Relaxed structures: Cmcm Sr3Sn2O7(100) on F-43m ZnSe(100)

1 cell of Sr3Sn2O7(100) on 2 of ZnSe(100), with [010] along [001]; the film is strained by −1.1% and −2.5% in the plane and +1.7% along its normal. The learned potential PET-MAD placed the film on the substrate, for up to three pairs of terminations. DFT then relaxed up to 6 Å on each side of the interface, with the rest of the substrate held and the rest of the film rigid, and the same atoms of each slab alone.

The strained slab of Cmcm Sr3Sn2O7(100) alone (28 O, 8 Sn and 12 Sr atoms), relaxed in r2SCAN+rVV10:
48
Lattice="3.9914 3.9914 0 -3.9914 3.9914 0 0 0 32" pbc="T T F"
O 0.571 3.802 6.707
O -3.086 4.143 6.708
Sr -1.366 2.196 6.858
Sr -1.476 6.078 6.856
O 2.682 4.444 8.576
O 0.27 6.022 8.566
Sn -3.317 4.023 8.743
Sn 0.688 4.039 8.743
O 1.073 2.032 8.984
O -1.311 3.639 8.979
Sr -1.228 1.968 10.812
O -3.55 3.805 10.793
O 0.899 4.281 10.793
Sr -1.247 5.941 10.814
O 0.713 2.006 12.535
O -1.282 4.004 12.543
Sn -3.28 3.998 12.84
Sn 0.715 4.005 12.841
O 2.709 3.999 13.09
O 0.716 5.997 13.102
Sr -1.26 2.023 14.717
Sr -1.306 5.975 14.717
O 0.52 3.796 14.896
O -3.083 4.204 14.897
O -1.481 1.804 17.129
O -1.086 6.201 17.129
Sr -3.301 3.979 17.31
Sr 0.738 4.019 17.309
O 0.713 2.003 18.933
O -1.277 4.002 18.925
Sn -1.28 2.01 19.185
Sn -1.285 5.993 19.186
O 2.706 4.001 19.49
O 0.713 6 19.483
O -1.028 2.274 21.224
Sr -3.304 3.977 21.217
Sr 0.734 4.027 21.216
O -1.54 5.727 21.225
O 2.712 4.001 22.941
O 0.712 5.992 22.953
Sn -1.281 2.01 23.267
Sn -1.288 5.993 23.268
O 0.711 2.012 23.52
O -1.291 4.001 23.538
Sr -3.334 3.96 25.11
Sr 0.759 4.048 25.109
O -1.489 1.783 25.293
O -1.08 6.216 25.293

The interface (28 O, 14 Se, 8 Sn, 12 Sr and 14 Zn atoms), relaxed in r2SCAN+rVV10:
76
Lattice="3.9914 3.9914 0 -3.9914 3.9914 0 0 0 56" pbc="T T F"
Se -0.01 1.993 7.369
Zn -0.003 0.492 9.095
Zn 0 3.499 9.092
Se -1.997 3.993 10.413
Se 1.991 3.994 10.415
Zn -1.974 5.989 11.842
Zn 1.976 5.99 11.844
Se 0 1.996 13.249
Se 0 5.987 13.249
Zn 0 0 14.66
Zn 0 3.991 14.66
Se -1.996 3.991 16.071
Se 1.996 3.991 16.071
Zn -1.996 1.996 17.483
Zn 1.996 1.996 17.483
Se 0 1.996 18.894
Se 0 5.987 18.894
Zn 0 0 20.305
Zn 0 3.991 20.305
Se -1.995 3.997 21.726
Se 1.995 3.995 21.705
Zn 1.993 2.025 23.127
Zn 1.998 5.969 23.123
Se 0.003 6.001 24.547
Se -0.001 1.993 24.554
Zn -3.487 3.991 25.9
Zn -0.467 4 25.86
Se -1.949 4.024 27.613
O 3.636 3.747 30.031
O 0.038 4.071 30.035
Sr 1.718 2.138 30.178
Sr 1.624 5.998 30.183
O -0.621 1.969 31.899
O -2.21 4.368 31.882
Sn -0.227 3.96 32.072
Sn 3.778 3.976 32.066
O 1.779 3.598 32.322
O 0.154 5.961 32.304
O 0.006 0.217 34.118
Sr 1.863 1.907 34.138
O -0.463 3.745 34.12
Sr 1.838 5.877 34.135
O 1.809 3.938 35.868
O -0.187 5.931 35.86
Sn -0.189 3.932 36.166
Sn 3.806 3.939 36.166
O -0.185 1.939 36.428
O -2.183 3.933 36.416
Sr 1.831 1.958 38.043
Sr 1.785 5.91 38.042
O 3.611 3.73 38.222
O 0.008 4.138 38.222
O 1.61 1.738 40.455
O -1.987 2.143 40.454
Sr -0.21 3.913 40.635
Sr 3.829 3.953 40.635
O 1.814 3.936 42.251
O -0.187 5.928 42.259
Sn 1.811 1.944 42.511
Sn 1.806 5.928 42.511
O -0.187 1.943 42.809
O -2.186 3.936 42.815
Sr -0.213 3.911 44.543
Sr 3.825 3.961 44.541
O 2.063 2.208 44.55
O 1.551 5.662 44.55
O -0.188 1.935 46.279
O -2.179 3.935 46.266
Sn 1.811 1.944 46.593
Sn 1.803 5.927 46.594
O -0.189 5.937 46.846
O 1.8 3.935 46.863
Sr -0.243 3.894 48.435
Sr 3.85 3.982 48.435
O 1.602 1.717 48.618
O -1.98 2.159 48.619
